Relaxed crystal structures

Al7BN8 (Cm), relaxed in r2SCAN+rVV10:
{"group": "Cm", "cell": {"a": 9.754, "b": 6.084, "c": 7.174, "beta": 132.69}, "sites": [["Al", "2a", 0, 0, 0], ["Al", "2a", 0.0951, 0, 0.677], ["Al", "2a", 0.5159, 0, 0.004], ["Al", "4b", 0.2637, 0.2519, 0.5113], ["Al", "4b", 0.3423, 0.2446, 0.1726], ["B", "2a", 0.5887, 0, 0.674], ["N", "2a", 0.3235, 0, 0.0039], ["N", "2a", 0.4203, 0, 0.6709], ["N", "2a", 0.7937, 0, 0.9765], ["N", "2a", 0.9056, 0, 0.6749], ["N", "4b", 0.0727, 0.2708, 0.5221], ["N", "4b", 0.1504, 0.2457, 0.1743]]}

Ba3Al3N5 (P-1), relaxed in r2SCAN+rVV10:
{"group": "P-1", "cell": {"a": 5.855, "b": 7.544, "c": 8.758, "alpha": 108.77, "beta": 100.75, "gamma": 96.75}, "sites": [["Ba", "2i", 0.163, 0.1568, 0.2172], ["Ba", "2i", 0.1648, 0.3551, 0.8826], ["Ba", "2i", 0.3085, 0.928, 0.6101], ["Al", "2i", 0.1967, 0.4701, 0.5808], ["Al", "2i", 0.4008, 0.6076, 0.2931], ["Al", "2i", 0.415, 0.8194, 0.977], ["N", "2i", 0.1312, 0.547, 0.3893], ["N", "2i", 0.2803, 0.0156, 0.9219], ["N", "2i", 0.3128, 0.7194, 0.1317], ["N", "2i", 0.319, 0.2433, 0.5446], ["N", "2i", 0.4368, 0.6115, 0.7815]]}
